Relaxed surfaces of RbLi2Te (R3m)

Miller indices refer to the conventional cell with roughly a = 4.5 Å, c = 23.2 Å. A slab's termination, or an adsorbate's site, needn't be the most stable one. Unless it was free, the lattice is the bulk crystal's, which may come from another functional.

A (0001) slab (4 Li, 2 Rb and 2 Te atoms, net moment 0.4 μB), relaxed in r2SCAN+rVV10 with the first 4 atoms held:
8
Lattice="4.6579 0 0 -2.3289 4.0338 0 0 0 26.6337" pbc="T T F"
Rb 0 2.689 11.837
Li 2.329 1.345 14.796
Li 0 0 15.407
Te 0 2.689 15.971
Li 0 2.689 7.292
Te 0 0 8.054
Li 2.329 1.345 8.813
Rb 2.329 1.345 18.682
